Relaxed structures from a DFT study of SiF2I adsorbed on Si-terminated NiSi2(111)

They can include metastable forms and reference structures, such as a clean host or a free molecule. Learned potentials proposed many of the starting structures, and made any amorphous part.

A slab (F2INi36Si73), relaxed in rev-vdW-DF2 with the first 54 atoms held:
112
Lattice="11.5344 0 0 -5.7672 9.9891 0 0 0 27.5" pbc="T T F"
Si 0 2.22 6
Si 3.845 2.22 6
Si 7.69 2.22 6
Si -1.922 5.55 6
Si 1.922 5.55 6
Si 5.767 5.55 6
Si -3.845 8.879 6
Si 0 8.879 6
Si 3.845 8.879 6
Ni 1.922 1.11 6.785
Ni 5.767 1.11 6.785
Ni 9.612 1.11 6.785
Ni 0 4.44 6.785
Ni 3.845 4.44 6.785
Ni 7.69 4.44 6.785
Ni -1.922 7.769 6.785
Ni 1.922 7.769 6.785
Ni 5.767 7.769 6.785
Si 0 0 7.57
Si 3.845 0 7.57
Si 7.69 0 7.57
Si -1.922 3.33 7.57
Si 1.922 3.33 7.57
Si 5.767 3.33 7.57
Si -3.845 6.659 7.57
Si 0 6.659 7.57
Si 3.845 6.659 7.57
Si 1.922 1.11 9.139
Si 5.767 1.11 9.139
Si 9.612 1.11 9.139
Si 0 4.44 9.139
Si 3.845 4.44 9.139
Si 7.69 4.44 9.139
Si -1.922 7.769 9.139
Si 1.922 7.769 9.139
Si 5.767 7.769 9.139
Ni 0 0 9.924
Ni 3.845 0 9.924
Ni 7.69 0 9.924
Ni -1.922 3.33 9.924
Ni 1.922 3.33 9.924
Ni 5.767 3.33 9.924
Ni -3.845 6.659 9.924
Ni 0 6.659 9.924
Ni 3.845 6.659 9.924
Si 0 2.22 10.709
Si 3.845 2.22 10.709
Si 7.69 2.22 10.709
Si -1.922 5.55 10.709
Si 1.922 5.55 10.709
Si 5.767 5.55 10.709
Si -3.845 8.879 10.709
Si 0 8.879 10.709
Si 3.845 8.879 10.709
Si -1.89 3.31 12.275
Si 1.954 3.311 12.278
Si 5.798 3.312 12.273
Si -3.813 6.641 12.263
Si 0.033 6.641 12.274
Si 3.876 6.64 12.273
Si -5.736 9.972 12.275
Si -1.89 9.972 12.274
Si 1.953 9.97 12.276
Ni 0.035 2.2 13.07
Ni 3.879 2.201 13.068
Ni 7.721 2.205 13.059
Ni -1.894 5.534 13.056
Ni 1.957 5.529 13.068
Ni 5.808 5.534 13.059
Ni -3.811 8.852 13.056
Ni 0.03 8.857 13.063
Ni 3.882 8.856 13.058
Si 1.959 1.082 13.835
Si 0.03 4.423 13.834
Si 3.888 4.422 13.838
Si 5.808 1.087 13.854
Si 9.642 1.085 13.85
Si 7.727 4.419 13.858
Si -1.888 7.747 13.857
Si 5.804 7.749 13.858
Si 1.959 7.753 13.855
Si 7.742 2.194 15.443
Si -1.87 5.521 15.434
Si 5.823 5.521 15.438
Si -3.79 8.848 15.435
Si 0.049 8.845 15.449
Si 3.901 8.845 15.444
Si 0.041 2.182 15.465
Si 3.911 2.184 15.458
Si 1.978 5.532 15.46
Ni 1.978 1.068 16.123
Ni 0.043 4.416 16.122
Ni 3.912 4.416 16.127
Ni 5.828 1.075 16.163
Ni 9.654 1.072 16.156
Ni 7.745 4.411 16.168
Ni -1.871 7.738 16.167
Ni 1.976 7.747 16.165
Ni 5.823 7.74 16.168
Si -1.858 3.304 16.902
Si 1.975 3.298 16.856
Si 5.814 3.305 16.898
Si -3.792 6.63 16.87
Si 0.051 6.618 16.901
Si 3.899 6.621 16.898
Si -5.706 9.968 16.902
Si -1.88 9.964 16.899
Si 1.977 9.96 16.881
Si 1.987 3.321 19.194
F 3.295 2.603 19.783
F 2.014 4.817 19.772
I 0.02 2.186 20.155

A slab (F2INi36Si73), relaxed in rev-vdW-DF2 with the first 54 atoms held:
112
Lattice="11.5344 0 0 -5.7672 9.9891 0 0 0 27.5" pbc="T T F"
Si 0 2.22 6
Si 3.845 2.22 6
Si 7.69 2.22 6
Si -1.922 5.55 6
Si 1.922 5.55 6
Si 5.767 5.55 6
Si -3.845 8.879 6
Si 0 8.879 6
Si 3.845 8.879 6
Ni 1.922 1.11 6.785
Ni 5.767 1.11 6.785
Ni 9.612 1.11 6.785
Ni 0 4.44 6.785
Ni 3.845 4.44 6.785
Ni 7.69 4.44 6.785
Ni -1.922 7.769 6.785
Ni 1.922 7.769 6.785
Ni 5.767 7.769 6.785
Si 0 0 7.57
Si 3.845 0 7.57
Si 7.69 0 7.57
Si -1.922 3.33 7.57
Si 1.922 3.33 7.57
Si 5.767 3.33 7.57
Si -3.845 6.659 7.57
Si 0 6.659 7.57
Si 3.845 6.659 7.57
Si 1.922 1.11 9.139
Si 5.767 1.11 9.139
Si 9.612 1.11 9.139
Si 0 4.44 9.139
Si 3.845 4.44 9.139
Si 7.69 4.44 9.139
Si -1.922 7.769 9.139
Si 1.922 7.769 9.139
Si 5.767 7.769 9.139
Ni 0 0 9.924
Ni 3.845 0 9.924
Ni 7.69 0 9.924
Ni -1.922 3.33 9.924
Ni 1.922 3.33 9.924
Ni 5.767 3.33 9.924
Ni -3.845 6.659 9.924
Ni 0 6.659 9.924
Ni 3.845 6.659 9.924
Si 0 2.22 10.709
Si 3.845 2.22 10.709
Si 7.69 2.22 10.709
Si -1.922 5.55 10.709
Si 1.922 5.55 10.709
Si 5.767 5.55 10.709
Si -3.845 8.879 10.709
Si 0 8.879 10.709
Si 3.845 8.879 10.709
Si -1.889 3.311 12.274
Si 1.957 3.31 12.276
Si 5.8 3.312 12.274
Si -3.811 6.64 12.277
Si 0.033 6.64 12.274
Si 3.879 6.64 12.273
Si -5.733 9.969 12.273
Si -1.891 9.97 12.274
Si 1.955 9.97 12.263
Ni 0.032 2.195 13.059
Ni 3.884 2.197 13.062
Ni 7.725 2.192 13.056
Ni -1.887 5.529 13.069
Ni 1.96 5.534 13.059
Ni 5.803 5.53 13.068
Ni -3.81 8.858 13.068
Ni 0.042 8.863 13.056
Ni 3.874 8.862 13.058
Si 0.044 4.414 13.849
Si 7.728 4.41 13.835
Si -1.878 7.751 13.835
Si 5.798 7.751 13.836
Si 1.96 1.093 13.855
Si 5.806 1.087 13.857
Si 9.649 1.089 13.857
Si 3.879 4.415 13.855
Si 1.959 7.748 13.857
Si 0.052 2.183 15.444
Si 3.904 2.186 15.449
Si 7.743 2.188 15.435
Si 1.98 5.523 15.444
Si 0.055 8.849 15.435
Si 3.895 8.85 15.437
Si -1.854 5.51 15.462
Si 5.811 5.513 15.461
Si -3.791 8.86 15.46
Ni 7.745 4.396 16.123
Ni -1.857 7.743 16.123
Ni 5.807 7.746 16.125
Ni 1.978 1.086 16.165
Ni 5.824 1.077 16.166
Ni 9.664 1.08 16.168
Ni 0.067 4.401 16.154
Ni 3.894 4.403 16.165
Ni 1.975 7.74 16.168
Si -1.876 3.307 16.9
Si 1.976 3.299 16.881
Si 5.832 3.304 16.9
Si -3.788 6.627 16.856
Si 0.043 6.631 16.9
Si 3.905 6.634 16.899
Si -5.715 9.95 16.899
Si -1.868 9.946 16.899
Si 1.976 9.958 16.87
Si -3.825 6.648 19.193
F 6.398 5.926 19.769
F -3.86 8.144 19.77
I -1.862 5.523 20.175

A slab (F2INi36Si73), relaxed in rev-vdW-DF2 with the first 54 atoms held:
112
Lattice="11.5344 0 0 -5.7672 9.9891 0 0 0 27.5" pbc="T T F"
Si 0 2.22 6
Si 3.845 2.22 6
Si 7.69 2.22 6
Si -1.922 5.55 6
Si 1.922 5.55 6
Si 5.767 5.55 6
Si -3.845 8.879 6
Si 0 8.879 6
Si 3.845 8.879 6
Ni 1.922 1.11 6.785
Ni 5.767 1.11 6.785
Ni 9.612 1.11 6.785
Ni 0 4.44 6.785
Ni 3.845 4.44 6.785
Ni 7.69 4.44 6.785
Ni -1.922 7.769 6.785
Ni 1.922 7.769 6.785
Ni 5.767 7.769 6.785
Si 0 0 7.57
Si 3.845 0 7.57
Si 7.69 0 7.57
Si -1.922 3.33 7.57
Si 1.922 3.33 7.57
Si 5.767 3.33 7.57
Si -3.845 6.659 7.57
Si 0 6.659 7.57
Si 3.845 6.659 7.57
Si 1.922 1.11 9.139
Si 5.767 1.11 9.139
Si 9.612 1.11 9.139
Si 0 4.44 9.139
Si 3.845 4.44 9.139
Si 7.69 4.44 9.139
Si -1.922 7.769 9.139
Si 1.922 7.769 9.139
Si 5.767 7.769 9.139
Ni 0 0 9.924
Ni 3.845 0 9.924
Ni 7.69 0 9.924
Ni -1.922 3.33 9.924
Ni 1.922 3.33 9.924
Ni 5.767 3.33 9.924
Ni -3.845 6.659 9.924
Ni 0 6.659 9.924
Ni 3.845 6.659 9.924
Si 0 2.22 10.709
Si 3.845 2.22 10.709
Si 7.69 2.22 10.709
Si -1.922 5.55 10.709
Si 1.922 5.55 10.709
Si 5.767 5.55 10.709
Si -3.845 8.879 10.709
Si 0 8.879 10.709
Si 3.845 8.879 10.709
Si -1.889 3.311 12.275
Si 1.956 3.312 12.274
Si 5.8 3.31 12.276
Si -3.811 6.639 12.275
Si 0.034 6.64 12.277
Si 3.877 6.64 12.273
Si -5.733 9.97 12.263
Si -1.887 9.97 12.274
Si 1.955 9.968 12.273
Ni 0.036 2.192 13.056
Ni 3.877 2.197 13.063
Ni 7.728 2.195 13.058
Ni -1.886 5.529 13.069
Ni 1.959 5.53 13.068
Ni 5.801 5.534 13.059
Ni -3.814 8.862 13.056
Ni 0.037 8.857 13.068
Ni 3.888 8.863 13.058
Si 0.039 4.41 13.835
Si -1.89 7.751 13.834
Si 1.968 7.751 13.837
Si 1.959 1.087 13.856
Si 5.806 1.093 13.855
Si 9.651 1.089 13.858
Si 3.888 4.415 13.854
Si 7.722 4.414 13.85
Si 5.807 7.748 13.857
Si 0.057 2.187 15.435
Si 3.897 2.184 15.448
Si 7.748 2.184 15.444
Si 5.822 5.522 15.443
Si -3.79 8.848 15.434
Si 3.904 8.849 15.437
Si -1.879 5.509 15.464
Si 1.99 5.512 15.458
Si 0.058 8.859 15.46
Ni 0.057 4.396 16.123
Ni -1.877 7.743 16.122
Ni 1.993 7.744 16.127
Ni 1.976 1.077 16.166
Ni 5.823 1.085 16.165
Ni 9.671 1.079 16.167
Ni 3.908 4.403 16.163
Ni 7.734 4.4 16.156
Ni 5.825 7.739 16.167
Si -1.859 3.307 16.902
Si 1.967 3.303 16.898
Si 5.823 3.298 16.881
Si -3.779 6.632 16.903
Si 0.055 6.626 16.856
Si 3.894 6.633 16.897
Si -1.869 9.946 16.899
Si 1.979 9.948 16.898
Si -5.712 9.958 16.87
Si 0.069 6.657 19.194
F 1.384 5.954 19.783
F 0.085 8.158 19.76
I -1.888 5.518 20.17
